Relaxed structures: P63/mcm Y5Ge3(0001) on R-3m Sb(0001)

1 cell of Y5Ge3(0001) on 4 of Sb(0001), with [2-1-10] along [1-210]; the film is strained by +2.2% and +2.2% in the plane and −1.4% along its normal. The learned potential PET-MAD placed the film on the substrate, for up to three pairs of terminations. DFT then relaxed up to 6 Å on each side of the interface, with the rest of the substrate held and the rest of the film rigid, and the same atoms of each slab alone.

The interface (12 Ge, 32 Sb and 20 Y atoms), relaxed in r2SCAN+rVV10:
64
Lattice="8.6593 0 0 -4.3296 7.4992 0 0 0 38.4" pbc="T T F"
Sb 0.001 0.005 6.595
Sb 4.33 0.005 6.595
Sb -2.164 3.755 6.595
Sb 2.166 3.755 6.595
Sb 2.168 1.255 8.097
Sb 6.497 1.255 8.097
Sb 0.003 5.004 8.097
Sb 4.332 5.004 8.097
Sb 0.005 2.503 10.416
Sb 4.335 2.503 10.416
Sb -2.16 6.253 10.416
Sb 2.17 6.253 10.416
Sb 0 0 11.906
Sb 4.33 0 11.906
Sb -2.165 3.75 11.906
Sb 2.165 3.75 11.906
Sb 2.165 1.25 14.168
Sb 6.494 1.25 14.168
Sb 0 4.999 14.168
Sb 4.33 4.999 14.168
Sb 4.36 2.494 15.635
Sb 2.108 6.215 15.662
Sb -2.24 6.295 15.71
Sb 0.04 2.486 15.945
Sb 2.265 3.584 17.713
Sb 4.204 7.398 17.735
Sb -2.084 3.892 17.866
Sb 4.34 0.225 18.027
Sb 0.435 5.071 19.225
Sb 6.372 1.548 19.676
Sb -2.414 7.474 19.667
Sb 3.543 5.594 20.355
Y 3.193 2.547 20.538
Y -2.134 4.628 20.792
Y 1.364 5.5 22.512
Y -3.905 7.483 22.545
Ge -0.119 2.908 22.603
Ge -0.85 7.452 22.605
Y 5.839 1.708 22.78
Ge 4.279 4.384 22.865
Y 2.465 2.388 24.065
Y -1.724 4.993 24.111
Ge 5.16 2.868 25.684
Ge 0.844 4.489 25.717
Y 3.587 5.588 25.697
Ge -2.736 7.429 25.729
Y -0.717 1.774 25.769
Y 0.417 7.418 25.774
Y 2.527 2.437 27.319
Y -1.802 4.936 27.32
Y 5.78 1.806 28.872
Ge -0.119 2.846 28.898
Ge 4.21 4.527 28.896
Y 1.449 5.567 28.872
Y -3.974 7.436 28.873
Ge -0.829 7.435 28.893
Y 2.525 2.434 30.611
Y -1.807 4.936 30.612
Ge 5.245 2.72 31.797
Ge 0.916 4.645 31.797
Ge -2.919 7.435 31.8
Y -0.626 1.98 31.883
Y 3.703 5.396 31.884
Y 0.169 7.433 31.876

The strained slab of P63/mcm Y5Ge3(0001) alone (12 Ge and 20 Y atoms), relaxed in r2SCAN+rVV10:
32
Lattice="8.6593 0 0 -4.3296 7.4992 0 0 0 24" pbc="T T F"
Y 2.542 2.388 6.53
Y -1.85 4.933 6.53
Ge -0.112 2.865 7.912
Ge 4.218 4.474 7.925
Ge -0.884 7.419 7.924
Y 5.756 1.826 8.306
Y 1.41 5.505 8.334
Y -3.944 7.429 8.303
Y 2.537 2.423 9.655
Y -1.819 4.935 9.656
Ge 5.168 2.843 11.234
Ge 0.846 4.524 11.242
Ge -2.77 7.426 11.232
Y -0.733 1.787 11.301
Y 3.595 5.576 11.32
Y 0.384 7.43 11.326
Y 2.518 2.423 12.853
Y -1.811 4.922 12.854
Y 5.771 1.791 14.406
Ge -0.128 2.831 14.432
Ge 4.201 4.512 14.43
Y 1.44 5.552 14.407
Y -3.983 7.422 14.408
Ge -0.838 7.42 14.427
Y 2.516 2.419 16.145
Y -1.816 4.921 16.146
Ge 5.236 2.706 17.332
Ge 0.907 4.631 17.331
Ge -2.928 7.42 17.335
Y -0.635 1.966 17.417
Y 3.694 5.381 17.419
Y 0.16 7.418 17.411

The interface (12 Ge, 32 Sb and 20 Y atoms), relaxed in r2SCAN+rVV10:
64
Lattice="8.6593 0 0 -4.3296 7.4992 0 0 0 40.32" pbc="T T F"
Sb 0.001 0.005 7.154
Sb 4.33 0.005 7.154
Sb -2.164 3.755 7.154
Sb 2.166 3.755 7.154
Sb 2.168 1.255 8.656
Sb 6.497 1.255 8.656
Sb 0.003 5.004 8.656
Sb 4.332 5.004 8.656
Sb 0.005 2.503 10.976
Sb 4.335 2.503 10.976
Sb -2.16 6.253 10.976
Sb 2.17 6.253 10.976
Sb 0 0 12.465
Sb 4.33 0 12.465
Sb -2.165 3.75 12.465
Sb 2.165 3.75 12.465
Sb 2.165 1.25 14.727
Sb 6.494 1.25 14.727
Sb 0 4.999 14.727
Sb 4.33 4.999 14.727
Sb 2.158 6.266 16.222
Sb 4.32 2.442 16.303
Sb 0.046 2.533 16.313
Sb -2.231 6.27 16.289
Sb 6.493 3.749 18.069
Sb 2.217 3.707 18.537
Sb -0.06 7.477 18.541
Sb -0.043 0.139 18.755
Sb 2.231 1.285 20.113
Sb 5.577 1.897 20.218
Sb -0.126 4.009 20.151
Sb 5.21 5.372 20.195
Y 2.117 6.224 20.51
Y -0.89 1.737 22.302
Y 4.304 3.623 22.468
Y -1.09 5.611 22.486
Ge 4.91 0.61 22.699
Ge 1.318 3.769 22.694
Ge 4.754 6.629 22.763
Y 2.228 1.189 23.768
Y 2.21 6.158 23.989
Ge -0.38 0.711 25.505
Y 5.503 1.788 25.526
Ge 3.16 3.629 25.542
Y 0.018 3.66 25.526
Ge -0.438 6.594 25.54
Y 5.473 5.492 25.56
Y 2.222 1.153 27.133
Y 2.223 6.153 27.134
Ge 4.903 0.725 28.711
Y -1.043 1.806 28.662
Ge 1.258 3.69 28.712
Y 4.424 3.656 28.662
Y -1.039 5.494 28.66
Ge 4.844 6.55 28.711
Y 2.225 1.15 30.174
Y 2.221 6.15 30.496
Y 5.521 1.732 31.658
Y 0.074 3.72 31.655
Y 5.404 5.507 31.656
Ge -0.294 0.796 31.808
Ge 3.179 3.512 31.807
Ge -0.537 6.648 31.812
Y 2.222 1.155 33.245

The strained slab of P63/mcm Y5Ge3(0001) alone (12 Ge and 20 Y atoms), relaxed in r2SCAN+rVV10:
32
Lattice="8.6593 0 0 -4.3296 7.4992 0 0 0 25.6" pbc="T T F"
Y 2.226 6.155 6.628
Ge 5.001 0.693 8.034
Ge 4.759 6.493 8.048
Ge 1.243 3.79 8.056
Y -0.944 1.769 8.269
Y 4.328 3.601 8.274
Y -1.044 5.613 8.289
Y 2.217 1.162 9.49
Y 2.224 6.164 9.742
Ge -0.393 0.758 11.207
Ge 3.18 3.634 11.202
Ge -0.464 6.581 11.209
Y 5.479 1.795 11.257
Y 0.038 3.663 11.258
Y 5.465 5.514 11.254
Y 2.218 1.163 12.807
Y 2.219 6.163 12.808
Y -1.048 1.816 14.336
Y 4.419 3.666 14.336
Y -1.044 5.504 14.334
Ge 4.898 0.735 14.385
Ge 1.253 3.7 14.386
Ge 4.839 6.56 14.385
Y 2.22 1.16 15.848
Y 2.216 6.16 16.17
Y 5.516 1.742 17.332
Y 0.069 3.73 17.329
Y 5.399 5.517 17.33
Ge -0.299 0.806 17.483
Ge 3.174 3.522 17.481
Ge -0.542 6.658 17.486
Y 2.217 1.165 18.918

The interface (12 Ge, 32 Sb and 20 Y atoms), relaxed in r2SCAN+rVV10:
64
Lattice="8.6593 0 0 -4.3296 7.4992 0 0 0 40.32" pbc="T T F"
Sb 0.001 0.005 7.109
Sb 4.33 0.005 7.109
Sb -2.164 3.755 7.109
Sb 2.166 3.755 7.109
Sb 2.168 1.255 8.611
Sb 6.497 1.255 8.611
Sb 0.003 5.004 8.611
Sb 4.332 5.004 8.611
Sb 0.005 2.503 10.93
Sb 4.335 2.503 10.93
Sb -2.16 6.253 10.93
Sb 2.17 6.253 10.93
Sb 0 0 12.42
Sb 4.33 0 12.42
Sb -2.165 3.75 12.42
Sb 2.165 3.75 12.42
Sb 2.165 1.25 14.682
Sb 6.494 1.25 14.682
Sb 0 4.999 14.682
Sb 4.33 4.999 14.682
Sb 4.297 2.472 16.223
Sb -2.191 6.268 16.188
Sb 2.178 6.276 16.232
Sb -0.069 2.543 16.251
Sb 0.046 0.009 18.327
Sb 6.461 3.774 18.343
Sb 2.147 3.76 18.381
Sb 0.022 7.47 18.352
Sb 6.487 1.273 19.873
Sb 2.278 1.305 19.975
Sb -0.063 4.885 19.961
Sb 4.177 5.12 20.002
Y 0.066 1.216 22.323
Y 5.395 3.185 22.31
Y 1.044 6.812 22.322
Ge 3.22 1.255 22.619
Ge -0.497 4.055 22.623
Ge 3.782 5.88 22.648
Y 2.159 3.728 23.795
Y -2.151 6.243 23.777
Ge 1.23 1.234 25.474
Y 4.381 1.242 25.474
Y -1.101 3.084 25.491
Ge 4.802 4.184 25.463
Ge 0.47 5.81 25.47
Y 3.226 6.909 25.483
Y 2.166 3.74 27.057
Y -2.163 6.239 27.058
Y -0.049 1.24 28.565
Y 5.44 3.071 28.572
Y 1.108 6.907 28.57
Ge 3.129 1.239 28.656
Ge -0.475 4.159 28.661
Ge 3.854 5.821 28.657
Y 2.167 3.734 30.224
Y -2.161 6.24 30.225
Y 4.369 1.24 31.658
Y -1.097 3.084 31.656
Y 3.233 6.897 31.652
Ge 1.34 1.237 31.978
Ge 4.748 4.268 31.967
Ge 0.419 5.707 31.973
Y 2.166 3.742 33.321
Y -2.166 6.235 33.321

The strained slab of P63/mcm Y5Ge3(0001) alone (12 Ge and 20 Y atoms), relaxed in r2SCAN+rVV10:
32
Lattice="8.6593 0 0 -4.3296 7.4992 0 0 0 24" pbc="T T F"
Y 0.136 1.238 6.591
Ge 3.261 1.234 6.611
Y 5.36 3.221 6.591
Ge -0.53 4.05 6.631
Ge 3.795 5.925 6.611
Y 1.027 6.747 6.583
Y 2.18 3.733 7.8
Y -2.16 6.239 7.801
Ge 1.23 1.238 9.595
Y 4.363 1.235 9.56
Y -1.082 3.096 9.576
Ge 4.814 4.169 9.594
Ge 0.482 5.804 9.584
Y 3.244 6.88 9.559
Y 2.173 3.735 11.16
Y -2.156 6.234 11.16
Y -0.041 1.235 12.668
Y 5.447 3.066 12.674
Y 1.116 6.902 12.673
Ge 3.136 1.234 12.759
Ge -0.468 4.154 12.764
Ge 3.861 5.816 12.76
Y 2.175 3.729 14.327
Y -2.154 6.235 14.328
Y 4.376 1.235 15.76
Y -1.089 3.079 15.759
Y 3.24 6.892 15.754
Ge 1.348 1.232 16.081
Ge 4.755 4.263 16.07
Ge 0.427 5.702 16.075
Y 2.173 3.737 17.424
Y -2.159 6.23 17.424
